Relaxed structures from a DFT study of these cases:
- the reaction BuSH → SBu* + H* (by S-H scission; BuSH = butanethiol) on hydroxylated monoclinic ZrO2(-111), with 4.5 bridging OH per nm²
- the reaction OH* + BuSH → SBu* + H2O (BuSH = butanethiol) on hydroxylated monoclinic ZrO2(-111), with 4.5 bridging OH per nm²
- butanethiol adsorbed on hydroxylated monoclinic ZrO2(-111), with 4.5 bridging OH per nm²

They can include metastable forms and reference structures, such as a clean host or a free molecule. Learned potentials proposed many of the starting structures, and made any amorphous part.

A slab (C4H22O78SZr36), relaxed in r2SCAN+rVV10 with the first 45 atoms held:
141
Lattice="11.9703 0 0 -4.9808 11.1149 0 0 0 32.5" pbc="T T F"
H 0.136 2.003 6.001
H 6.455 5.707 6.001
H 0.808 9.414 6
H 7.439 2.71 6.131
H 1.79 6.416 6.131
H -3.862 10.115 6.135
O -0.314 2.757 6.399
O 6.005 6.461 6.4
O 0.357 10.167 6.4
O 7.946 3.331 6.665
O 2.297 7.037 6.664
O -3.355 10.739 6.665
O 10.665 0.424 7.316
O 5.014 4.129 7.315
O -0.636 7.834 7.316
O 4.15 0.677 7.63
O 8.146 0.699 7.563
Zr 9.684 2.355 7.648
O -1.501 4.382 7.631
O 2.496 4.404 7.561
Zr 4.033 6.059 7.648
O -3.154 8.109 7.562
O 4.819 8.087 7.63
Zr -1.617 9.764 7.648
Zr 3.741 2.632 8.046
Zr -1.91 6.337 8.046
Zr 4.411 10.042 8.046
Zr 6.226 0.108 8.101
Zr 0.575 3.813 8.1
Zr 6.894 7.518 8.101
O 1.75 2.014 8.175
O 8.07 5.719 8.178
O 2.42 9.424 8.178
Zr 0.501 0.4 8.405
Zr 6.821 4.106 8.405
Zr 1.17 7.811 8.405
O 5.89 2.14 8.743
O 0.24 5.845 8.743
O 6.559 9.55 8.743
O -0.659 2.231 9.026
O 5.661 5.936 9.027
O 0.01 9.641 9.027
O 8.57 3.07 9.241
O 2.919 6.775 9.241
O -2.731 10.48 9.24
O 3.793 3.015 9.979
O -1.862 6.698 9.999
O 4.471 10.427 9.989
O 6.681 0.18 10.304
O 1.024 3.907 10.313
O 7.359 7.597 10.33
O 0.24 0.309 10.544
O 6.568 4.026 10.541
O 0.912 7.724 10.544
Zr 5.563 2.026 10.835
Zr -0.097 5.737 10.852
Zr 6.229 9.443 10.857
O 4.252 0.463 11.036
O 4.919 7.881 11.019
O -1.407 4.166 11.062
Zr -0.271 2.333 11.153
Zr 6.041 6.043 11.17
Zr 0.389 9.741 11.168
Zr 8.612 3.535 11.285
Zr 2.969 7.268 11.257
Zr -2.679 10.956 11.253
O 9.75 1.726 11.435
O 4.087 5.448 11.403
O -1.568 9.126 11.398
Zr 8.422 0.162 11.576
Zr 2.776 3.877 11.569
Zr -2.873 7.56 11.608
O 1.799 1.871 11.85
O 8.1 5.55 11.921
O 2.456 9.289 11.887
O 7.289 1.984 12.073
O 1.652 5.709 12.114
O -3.998 9.397 12.121
O 4.566 2.953 12.405
O -1.093 6.61 12.462
O 5.213 10.316 12.453
O -0.186 2.814 13.173
O 6.087 6.516 13.196
O 0.428 10.158 13.191
O 3.336 7.371 13.4
O -2.31 11.062 13.39
O 8.916 3.6 13.499
O 8.113 0.06 13.684
O 2.456 3.747 13.663
O -3.223 7.441 13.712
Zr 1.557 1.759 14.001
Zr 2.18 9.188 14.031
Zr 7.82 5.467 14.051
O 0.255 0.178 14.246
Zr 2.151 5.793 14.327
Zr -3.561 9.482 14.334
Zr 7.715 2.01 14.4
Zr 4.573 3.242 14.351
Zr -1.056 6.96 14.414
O 0.948 7.581 14.352
Zr 5.251 10.723 14.397
O 6.593 3.854 14.523
O 5.703 1.423 14.594
Zr -1.234 3.57 14.743
O 0.215 5.177 14.823
O 4.183 5.219 14.798
Zr 4.973 7.29 14.783
O -1.472 8.913 14.791
O 6.474 8.912 14.811
Zr -0.695 10.947 14.768
O 9.808 1.61 14.933
O 3.299 1.778 15.147
O -2.329 5.407 15.072
O 3.985 9.21 15.114
O 0.482 2.526 15.7
O 6.661 6.305 15.786
O 1.092 10.063 15.759
O 3.054 6.86 16.045
O -2.668 10.543 16.023
H 6.34 5.51 16.229
H 1.638 10.728 16.202
H 1.858 0.181 16.415
H 0.944 3.029 16.376
H 2.603 7.613 16.443
O 7.681 1.877 16.473
H 6.833 2.052 16.889
H -0.466 6.135 17.018
H -1.78 7.34 17.023
H 9.058 2.685 17.212
H 8.634 5.343 17.307
S 10.156 3.478 17.52
H 0.373 8.455 17.509
C -1.044 6.818 17.653
C 9.229 4.938 18.126
C -0.112 7.847 18.276
C -1.813 6.006 18.693
H 8.565 4.565 18.906
H 0.663 7.36 18.873
H -0.665 8.525 18.932
H -2.427 6.696 19.282
H -1.107 5.546 19.394

A slab (C4H22O78SZr36), relaxed in r2SCAN+rVV10 with the first 45 atoms held:
141
Lattice="11.9703 0 0 -4.9808 11.1149 0 0 0 32.5" pbc="T T F"
H 0.136 2.003 6.001
H 6.455 5.707 6.001
H 0.808 9.414 6
H 7.439 2.71 6.131
H 1.79 6.416 6.131
H -3.862 10.115 6.135
O -0.314 2.757 6.399
O 6.005 6.461 6.4
O 0.357 10.167 6.4
O 7.946 3.331 6.665
O 2.297 7.037 6.664
O -3.355 10.739 6.665
O 10.665 0.424 7.316
O 5.014 4.129 7.315
O -0.636 7.834 7.316
O 4.15 0.677 7.63
O 8.146 0.699 7.563
Zr 9.684 2.355 7.648
O -1.501 4.382 7.631
O 2.496 4.404 7.561
Zr 4.033 6.059 7.648
O -3.154 8.109 7.562
O 4.819 8.087 7.63
Zr -1.617 9.764 7.648
Zr 3.741 2.632 8.046
Zr -1.91 6.337 8.046
Zr 4.411 10.042 8.046
Zr 6.226 0.108 8.101
Zr 0.575 3.813 8.1
Zr 6.894 7.518 8.101
O 1.75 2.014 8.175
O 8.07 5.719 8.178
O 2.42 9.424 8.178
Zr 0.501 0.4 8.405
Zr 6.821 4.106 8.405
Zr 1.17 7.811 8.405
O 5.89 2.14 8.743
O 0.24 5.845 8.743
O 6.559 9.55 8.743
O -0.659 2.231 9.026
O 5.661 5.936 9.027
O 0.01 9.641 9.027
O 8.57 3.07 9.241
O 2.919 6.775 9.241
O -2.731 10.48 9.24
O 3.799 3.014 9.982
O -1.863 6.699 9.993
O 4.472 10.423 9.987
O 6.684 0.191 10.31
O 1.024 3.905 10.317
O 7.356 7.596 10.325
O 0.238 0.312 10.547
O 6.57 4.022 10.545
O 0.908 7.723 10.542
Zr 5.557 2.03 10.836
Zr -0.093 5.739 10.847
Zr 6.232 9.441 10.854
O 4.251 0.464 11.023
O 4.92 7.877 11.021
O -1.405 4.166 11.061
Zr -0.272 2.335 11.179
Zr 6.038 6.041 11.174
Zr 0.384 9.744 11.167
Zr 8.623 3.548 11.28
Zr 2.969 7.264 11.257
Zr -2.682 10.964 11.255
O 9.741 1.726 11.437
O 4.089 5.44 11.405
O -1.568 9.131 11.402
Zr 8.426 0.148 11.565
Zr 2.774 3.872 11.574
Zr -2.878 7.565 11.597
O 1.802 1.874 11.851
O 8.096 5.557 11.918
O 2.449 9.283 11.875
O 7.294 1.99 12.1
O 1.652 5.707 12.108
O -4.001 9.402 12.112
O 4.566 2.931 12.42
O -1.104 6.615 12.441
O 5.206 10.301 12.45
O -0.196 2.786 13.2
O 6.078 6.512 13.207
O 0.431 10.189 13.189
O 3.335 7.368 13.394
O -2.307 11.066 13.388
O 8.94 3.62 13.502
O 8.094 0.041 13.664
O 2.457 3.752 13.662
O -3.223 7.46 13.696
Zr 1.551 1.767 14.011
Zr 2.183 9.179 14.022
Zr 7.816 5.471 14.056
O 0.246 0.17 14.217
Zr 7.724 2.015 14.292
Zr 2.133 5.792 14.322
O 0.937 7.586 14.303
Zr -3.562 9.495 14.327
Zr 4.58 3.256 14.365
O 6.598 3.853 14.45
Zr -1.068 6.977 14.385
Zr 5.25 10.718 14.394
O 5.755 1.439 14.691
Zr -1.24 3.61 14.816
O 0.187 5.205 14.79
O 4.179 5.227 14.789
Zr 4.961 7.267 14.797
O -1.477 8.925 14.806
Zr -0.69 10.952 14.772
O 9.73 1.574 14.926
O 6.487 8.924 14.871
O 3.321 1.771 15.13
O -2.344 5.459 15.085
O 3.987 9.197 15.106
O 0.496 2.538 15.671
O 6.695 6.319 15.78
O 1.08 10.015 15.753
O 3.022 6.86 16.03
O -2.687 10.562 16.018
H 7.199 6.952 16.302
H 1.606 10.637 16.27
H 1.839 0.197 16.417
H 2.566 7.607 16.435
O 7.705 2.081 16.559
H 0.714 2.782 16.574
H 6.962 2.537 16.968
H 8.565 2.489 16.954
H -0.751 6.125 17.128
H 8.75 5.354 17.347
S 10.222 3.45 17.429
H -2.599 7.772 17.369
H -0.244 8.652 17.491
C 9.569 5.059 18.005
C -1.348 6.156 18.05
C -1.955 7.544 18.231
C -0.901 8.633 18.364
H -1.361 9.619 18.443
H -0.638 5.95 18.858
H 9.157 4.898 19.004
H -2.611 7.544 19.109
H -0.282 8.468 19.25

A slab (C4H22O78SZr36), relaxed in r2SCAN+rVV10 with the first 45 atoms held:
141
Lattice="11.9703 0 0 -4.9808 11.1149 0 0 0 32.5" pbc="T T F"
H 0.136 2.003 6.001
H 6.455 5.707 6.001
H 0.808 9.414 6
H 7.439 2.71 6.131
H 1.79 6.416 6.131
H -3.862 10.115 6.135
O -0.314 2.757 6.399
O 6.005 6.461 6.4
O 0.357 10.167 6.4
O 7.946 3.331 6.665
O 2.297 7.037 6.664
O -3.355 10.739 6.665
O 10.665 0.424 7.316
O 5.014 4.129 7.315
O -0.636 7.834 7.316
O 4.15 0.677 7.63
O 8.146 0.699 7.563
Zr 9.684 2.355 7.648
O -1.501 4.382 7.631
O 2.496 4.404 7.561
Zr 4.033 6.059 7.648
O -3.154 8.109 7.562
O 4.819 8.087 7.63
Zr -1.617 9.764 7.648
Zr 3.741 2.632 8.046
Zr -1.91 6.337 8.046
Zr 4.411 10.042 8.046
Zr 6.226 0.108 8.101
Zr 0.575 3.813 8.1
Zr 6.894 7.518 8.101
O 1.75 2.014 8.175
O 8.07 5.719 8.178
O 2.42 9.424 8.178
Zr 0.501 0.4 8.405
Zr 6.821 4.106 8.405
Zr 1.17 7.811 8.405
O 5.89 2.14 8.743
O 0.24 5.845 8.743
O 6.559 9.55 8.743
O -0.659 2.231 9.026
O 5.661 5.936 9.027
O 0.01 9.641 9.027
O 8.57 3.07 9.241
O 2.919 6.775 9.241
O -2.731 10.48 9.24
O 3.797 3.014 9.987
O -1.853 6.719 9.988
O 4.467 10.423 9.988
O 6.684 0.194 10.316
O 1.035 3.9 10.317
O 7.355 7.608 10.318
O 0.242 0.314 10.545
O 6.561 4.02 10.546
O 0.911 7.727 10.545
Zr 5.561 2.03 10.843
Zr -0.089 5.736 10.844
Zr 6.231 9.441 10.846
O 4.245 0.463 11.012
O -1.404 4.169 11.011
O 4.916 7.875 11.009
Zr -0.284 2.34 11.167
Zr 6.037 6.046 11.171
Zr 0.387 9.749 11.169
Zr 8.617 3.558 11.264
Zr 2.97 7.263 11.263
Zr -2.681 10.965 11.263
O 9.742 1.726 11.419
O 4.092 5.431 11.422
O -1.559 9.136 11.421
Zr 8.425 0.16 11.584
Zr 2.774 3.866 11.584
Zr -2.876 7.568 11.585
O 1.776 1.874 11.884
O 8.096 5.582 11.885
O 2.446 9.286 11.886
O 7.301 1.992 12.107
O 1.652 5.703 12.11
O -3.999 9.404 12.118
O 4.536 2.879 12.437
O -1.107 6.591 12.44
O 5.209 10.295 12.439
O -0.225 2.837 13.195
O 6.093 6.547 13.195
O 0.445 10.247 13.197
O 8.998 3.655 13.394
O 3.348 7.369 13.399
O -2.306 11.065 13.402
O 8.097 0.051 13.69
O 2.445 3.759 13.686
O -3.198 7.463 13.686
Zr 1.529 1.782 14.02
Zr 7.841 5.49 14.031
Zr 2.202 9.19 14.027
O 6.588 3.878 14.232
O 0.272 0.179 14.261
Zr 7.765 2.085 14.325
Zr 2.12 5.795 14.326
O 0.937 7.594 14.26
Zr -3.539 9.487 14.331
Zr 4.601 3.267 14.373
Zr -1.052 6.971 14.379
Zr 5.27 10.673 14.378
O 9.84 1.52 14.808
Zr -1.348 3.541 14.78
O 4.189 5.221 14.794
Zr 4.984 7.247 14.798
O -1.47 8.934 14.825
O 6.505 8.911 14.848
Zr -0.67 10.96 14.78
O 5.843 1.494 14.869
O 0.195 5.204 14.865
O 3.328 1.769 15.109
O -2.319 5.462 15.102
O 3.995 9.177 15.123
O 6.718 6.265 15.743
O 0.4 2.562 15.758
O 1.062 9.975 15.769
O 8.625 3.141 16.033
O 3 6.843 16.034
O -2.644 10.598 16.052
H 0.901 3.183 16.299
H 7.268 6.826 16.324
H 1.575 10.6 16.292
H 1.893 0.258 16.419
H 8.147 3.882 16.423
H 2.55 7.597 16.432
H -1.18 7.37 17.097
H -2.981 9.17 17.283
H -0.018 5.179 17.503
H 9.477 5.285 17.669
S -3.384 7.999 17.849
C -1.732 7.249 18.036
H -1.293 3.077 18.138
C -1.864 5.784 18.411
C -0.513 5.079 18.478
H -1.182 7.803 18.798
H 0.311 3.102 18.876
C -0.656 3.609 18.851
H 0.133 5.588 19.202
H -2.376 5.701 19.375
H -1.112 3.501 19.838

A slab (C4H22O78SZr36), relaxed in r2SCAN+rVV10 with the first 45 atoms held:
141
Lattice="11.9703 0 0 -4.9808 11.1149 0 0 0 32.5" pbc="T T F"
H 0.136 2.003 6.001
H 6.455 5.707 6.001
H 0.808 9.414 6
H 7.439 2.71 6.131
H 1.79 6.416 6.131
H -3.862 10.115 6.135
O -0.314 2.757 6.399
O 6.005 6.461 6.4
O 0.357 10.167 6.4
O 7.946 3.331 6.665
O 2.297 7.037 6.664
O -3.355 10.739 6.665
O 10.665 0.424 7.316
O 5.014 4.129 7.315
O -0.636 7.834 7.316
O 4.15 0.677 7.63
O 8.146 0.699 7.563
Zr 9.684 2.355 7.648
O -1.501 4.382 7.631
O 2.496 4.404 7.561
Zr 4.033 6.059 7.648
O -3.154 8.109 7.562
O 4.819 8.087 7.63
Zr -1.617 9.764 7.648
Zr 3.741 2.632 8.046
Zr -1.91 6.337 8.046
Zr 4.411 10.042 8.046
Zr 6.226 0.108 8.101
Zr 0.575 3.813 8.1
Zr 6.894 7.518 8.101
O 1.75 2.014 8.175
O 8.07 5.719 8.178
O 2.42 9.424 8.178
Zr 0.501 0.4 8.405
Zr 6.821 4.106 8.405
Zr 1.17 7.811 8.405
O 5.89 2.14 8.743
O 0.24 5.845 8.743
O 6.559 9.55 8.743
O -0.659 2.231 9.026
O 5.661 5.936 9.027
O 0.01 9.641 9.027
O 8.57 3.07 9.241
O 2.919 6.775 9.241
O -2.731 10.48 9.24
O 3.798 3.011 9.988
O -1.851 6.721 9.985
O 4.466 10.428 9.992
O 6.692 0.197 10.324
O 1.036 3.899 10.314
O 7.351 7.609 10.318
O 0.242 0.318 10.545
O 6.561 4.017 10.545
O 0.912 7.726 10.546
Zr 5.566 2.028 10.844
Zr -0.087 5.735 10.842
Zr 6.22 9.449 10.86
O 4.248 0.465 11.007
O -1.405 4.17 11.004
O 4.911 7.872 11.009
Zr -0.282 2.34 11.168
Zr 6.036 6.046 11.163
Zr 0.39 9.754 11.171
Zr 8.621 3.559 11.257
Zr 2.968 7.26 11.262
Zr -2.68 10.969 11.259
O 9.745 1.73 11.426
O 4.091 5.429 11.418
O -1.556 9.138 11.42
Zr 8.441 0.152 11.605
Zr 2.774 3.862 11.583
Zr -2.878 7.573 11.576
O 1.777 1.876 11.884
O 8.094 5.584 11.874
O 2.447 9.285 11.891
O 7.308 1.995 12.121
O 1.649 5.695 12.11
O -3.995 9.408 12.106
O 4.541 2.879 12.44
O -1.114 6.582 12.437
O 5.205 10.283 12.463
O -0.214 2.858 13.189
O 6.093 6.541 13.189
O 0.444 10.253 13.197
O 8.991 3.683 13.389
O 3.34 7.354 13.392
O -2.299 11.078 13.392
O 8.095 0.05 13.718
O 2.448 3.753 13.692
O -3.207 7.462 13.679
Zr 1.525 1.777 14.023
Zr 7.845 5.495 14.013
Zr 2.196 9.188 14.024
O 0.263 0.181 14.21
O 0.937 7.585 14.248
Zr 7.763 2.098 14.315
O 6.587 3.891 14.257
Zr 2.114 5.787 14.325
Zr -3.543 9.496 14.311
Zr 4.598 3.26 14.377
Zr -1.051 6.975 14.371
Zr 5.265 10.688 14.447
O 9.832 1.558 14.767
Zr -1.347 3.566 14.764
O 4.189 5.22 14.802
Zr 4.968 7.24 14.774
O -1.467 8.929 14.786
Zr -0.686 10.95 14.785
O 5.842 1.5 14.868
O 0.191 5.199 14.87
O 6.524 8.884 14.863
O 3.322 1.764 15.123
O -2.328 5.483 15.114
O 3.987 9.147 15.11
O 0.366 2.554 15.772
O 6.715 6.272 15.765
O 1.046 9.953 15.762
O 8.646 3.165 16.039
O 2.983 6.834 16.037
O -2.668 10.544 16.02
H 7.23 6.936 16.237
H 0.887 3.179 16.289
H 1.551 10.563 16.309
H 1.841 0.155 16.447
H 8.192 3.933 16.405
H 2.519 7.59 16.414
H 8.106 0.589 16.855
S 5.987 10.893 17.234
H 5.702 1.35 17.414
H 9.98 1.835 17.742
H 5.517 9.708 17.664
C 8.332 0.474 17.923
C 9.79 0.834 18.132
H 3.177 10.535 18.175
C 5.935 1.115 18.457
H 7.653 2.413 18.519
H 5.668 0.07 18.639
C 7.409 1.37 18.742
H 5.294 1.735 19.086
H 10.057 0.814 19.19
H 7.618 1.218 19.806

A slab (C4H22O78SZr36), relaxed in r2SCAN+rVV10 with the first 45 atoms held:
141
Lattice="11.9703 0 0 -4.9808 11.1149 0 0 0 32.5" pbc="T T F"
H 0.136 2.003 6.001
H 6.455 5.707 6.001
H 0.808 9.414 6
H 7.439 2.71 6.131
H 1.79 6.416 6.131
H -3.862 10.115 6.135
O -0.314 2.757 6.399
O 6.005 6.461 6.4
O 0.357 10.167 6.4
O 7.946 3.331 6.665
O 2.297 7.037 6.664
O -3.355 10.739 6.665
O 10.665 0.424 7.316
O 5.014 4.129 7.315
O -0.636 7.834 7.316
O 4.15 0.677 7.63
O 8.146 0.699 7.563
Zr 9.684 2.355 7.648
O -1.501 4.382 7.631
O 2.496 4.404 7.561
Zr 4.033 6.059 7.648
O -3.154 8.109 7.562
O 4.819 8.087 7.63
Zr -1.617 9.764 7.648
Zr 3.741 2.632 8.046
Zr -1.91 6.337 8.046
Zr 4.411 10.042 8.046
Zr 6.226 0.108 8.101
Zr 0.575 3.813 8.1
Zr 6.894 7.518 8.101
O 1.75 2.014 8.175
O 8.07 5.719 8.178
O 2.42 9.424 8.178
Zr 0.501 0.4 8.405
Zr 6.821 4.106 8.405
Zr 1.17 7.811 8.405
O 5.89 2.14 8.743
O 0.24 5.845 8.743
O 6.559 9.55 8.743
O -0.659 2.231 9.026
O 5.661 5.936 9.027
O 0.01 9.641 9.027
O 8.57 3.07 9.241
O 2.919 6.775 9.241
O -2.731 10.48 9.24
O 3.797 3.013 9.988
O -1.854 6.719 9.987
O 4.466 10.423 9.988
O 6.685 0.195 10.318
O 1.035 3.901 10.317
O 7.353 7.605 10.316
O 0.242 0.316 10.546
O 6.562 4.021 10.546
O 0.911 7.725 10.546
Zr 5.562 2.031 10.843
Zr -0.088 5.736 10.845
Zr 6.23 9.44 10.844
O 4.246 0.464 11.012
O -1.404 4.169 11.011
O 4.915 7.873 11.015
Zr -0.283 2.341 11.17
Zr 6.036 6.045 11.171
Zr 0.386 9.75 11.169
Zr 8.62 3.558 11.263
Zr 2.968 7.26 11.265
Zr -2.682 10.968 11.264
O 9.742 1.726 11.421
O 4.092 5.43 11.421
O -1.559 9.137 11.42
Zr 8.424 0.159 11.585
Zr 2.773 3.865 11.585
Zr -2.877 7.57 11.583
O 1.776 1.877 11.887
O 8.095 5.581 11.886
O 2.447 9.283 11.887
O 7.303 1.996 12.111
O 1.65 5.699 12.114
O -4 9.404 12.109
O 4.543 2.884 12.437
O -1.114 6.59 12.436
O 5.209 10.291 12.439
O -0.228 2.836 13.195
O 6.093 6.54 13.199
O 0.445 10.247 13.196
O 8.999 3.663 13.397
O 3.346 7.357 13.399
O -2.306 11.066 13.396
O 8.097 0.05 13.688
O 2.454 3.759 13.689
O -3.204 7.46 13.689
Zr 1.522 1.787 14.029
Zr 7.849 5.485 14.026
Zr 2.2 9.187 14.026
O 0.269 0.179 14.254
Zr 7.771 2.087 14.324
O 6.59 3.884 14.257
Zr 2.107 5.786 14.34
O 0.938 7.588 14.257
Zr -3.535 9.495 14.326
Zr 4.604 3.26 14.375
Zr -1.054 6.967 14.375
Zr 5.271 10.675 14.377
O 9.839 1.516 14.801
Zr -1.34 3.544 14.795
O 0.177 5.203 14.831
O 4.194 5.218 14.831
Zr 4.975 7.252 14.786
O -1.462 8.93 14.804
Zr -0.676 10.947 14.781
O 5.848 1.495 14.867
O 6.513 8.903 14.867
O 3.333 1.756 15.101
O -2.329 5.472 15.123
O 3.998 9.177 15.113
O 0.408 2.585 15.755
O 6.712 6.269 15.769
O 1.069 9.97 15.761
O 8.647 3.142 16.034
O 3.001 6.872 16.03
O -2.674 10.544 16.037
H 0.931 3.211 16.29
H 7.226 6.897 16.289
H 1.572 10.596 16.294
H 1.818 0.164 16.424
H 8.196 3.898 16.428
H 2.55 7.621 16.434
H 3.435 4.715 16.996
H 5.043 2.938 17.265
H 2.739 1.935 17.405
H 7.059 1.424 17.485
H 4.694 0.488 17.638
S 2.455 4.289 17.816
C 3.111 2.621 18.165
C 4.627 2.557 18.21
C 6.64 1.025 18.413
C 5.122 1.131 18.419
H 1.99 11.105 18.534
H 5.012 3.216 18.995
H 2.684 2.336 19.129
H 7.078 1.605 19.229
H 4.722 0.741 19.361

A slab (C4H22O78SZr36), relaxed in r2SCAN+rVV10 with the first 45 atoms held:
141
Lattice="11.9703 0 0 -4.9808 11.1149 0 0 0 32.5" pbc="T T F"
H 0.136 2.003 6.001
H 6.455 5.707 6.001
H 0.808 9.414 6
H 7.439 2.71 6.131
H 1.79 6.416 6.131
H -3.862 10.115 6.135
O -0.314 2.757 6.399
O 6.005 6.461 6.4
O 0.357 10.167 6.4
O 7.946 3.331 6.665
O 2.297 7.037 6.664
O -3.355 10.739 6.665
O 10.665 0.424 7.316
O 5.014 4.129 7.315
O -0.636 7.834 7.316
O 4.15 0.677 7.63
O 8.146 0.699 7.563
Zr 9.684 2.355 7.648
O -1.501 4.382 7.631
O 2.496 4.404 7.561
Zr 4.033 6.059 7.648
O -3.154 8.109 7.562
O 4.819 8.087 7.63
Zr -1.617 9.764 7.648
Zr 3.741 2.632 8.046
Zr -1.91 6.337 8.046
Zr 4.411 10.042 8.046
Zr 6.226 0.108 8.101
Zr 0.575 3.813 8.1
Zr 6.894 7.518 8.101
O 1.75 2.014 8.175
O 8.07 5.719 8.178
O 2.42 9.424 8.178
Zr 0.501 0.4 8.405
Zr 6.821 4.106 8.405
Zr 1.17 7.811 8.405
O 5.89 2.14 8.743
O 0.24 5.845 8.743
O 6.559 9.55 8.743
O -0.659 2.231 9.026
O 5.661 5.936 9.027
O 0.01 9.641 9.027
O 8.57 3.07 9.241
O 2.919 6.775 9.241
O -2.731 10.48 9.24
O 3.798 3.01 9.988
O -1.852 6.72 9.985
O 4.466 10.425 9.994
O 6.692 0.197 10.325
O 1.036 3.898 10.314
O 7.351 7.611 10.32
O 0.242 0.317 10.545
O 6.56 4.016 10.545
O 0.912 7.726 10.547
Zr 5.566 2.027 10.844
Zr -0.087 5.735 10.842
Zr 6.219 9.451 10.863
O 4.248 0.464 11.009
O -1.404 4.169 11.005
O 4.912 7.873 11.015
Zr -0.283 2.34 11.166
Zr 6.036 6.046 11.165
Zr 0.391 9.753 11.17
Zr 8.619 3.559 11.256
Zr 2.968 7.259 11.262
Zr -2.679 10.966 11.257
O 9.743 1.731 11.422
O 4.09 5.428 11.416
O -1.557 9.137 11.418
Zr 8.442 0.152 11.608
Zr 2.775 3.862 11.582
Zr -2.878 7.572 11.577
O 1.776 1.874 11.883
O 8.093 5.584 11.872
O 2.448 9.284 11.89
O 7.308 1.993 12.121
O 1.65 5.694 12.109
O -3.994 9.412 12.112
O 4.537 2.876 12.44
O -1.115 6.58 12.436
O 5.214 10.297 12.469
O -0.214 2.849 13.192
O 6.089 6.529 13.192
O 0.442 10.246 13.196
O 8.989 3.685 13.387
O 3.341 7.353 13.394
O -2.307 11.078 13.394
O 8.091 0.046 13.72
O 2.445 3.749 13.691
O -3.211 7.457 13.677
Zr 1.528 1.775 14.015
Zr 7.84 5.494 14.014
Zr 2.194 9.183 14.024
O 0.936 7.577 14.247
O 0.268 0.183 14.272
Zr 7.757 2.095 14.315
O 6.582 3.886 14.251
Zr 2.115 5.785 14.326
Zr -3.543 9.494 14.313
Zr 4.595 3.259 14.377
Zr -1.052 6.969 14.37
Zr 5.258 10.681 14.461
O 9.826 1.562 14.757
Zr -1.356 3.564 14.757
O 4.187 5.215 14.798
Zr 4.969 7.243 14.78
O -1.47 8.922 14.775
O 6.516 8.876 14.826
Zr -0.683 10.947 14.787
O 5.837 1.494 14.867
O 0.191 5.189 14.87
O 3.316 1.762 15.126
O -2.33 5.48 15.113
O 3.982 9.147 15.116
O 0.37 2.554 15.791
O 6.711 6.265 15.766
O 1.04 9.94 15.758
O 8.636 3.167 16.033
O 2.986 6.83 16.035
O -2.624 10.539 16.032
H 0.883 3.208 16.278
H 7.217 6.908 16.274
H 1.546 10.528 16.328
H 1.945 0.19 16.446
H 8.18 3.933 16.404
H 2.53 7.586 16.422
H 8.043 0.555 16.851
H -0.235 0.837 16.868
S 5.945 10.949 17.28
H 5.601 1.238 17.421
H 9.817 1.918 17.696
C 8.282 0.45 17.918
C 9.711 0.92 18.118
H 3.2 10.501 18.165
C 5.848 0.969 18.453
H 7.504 2.342 18.547
H 0.649 11.022 18.593
C 7.31 1.284 18.747
H 5.181 1.532 19.107
H 9.964 0.941 19.179
H 7.522 1.121 19.808
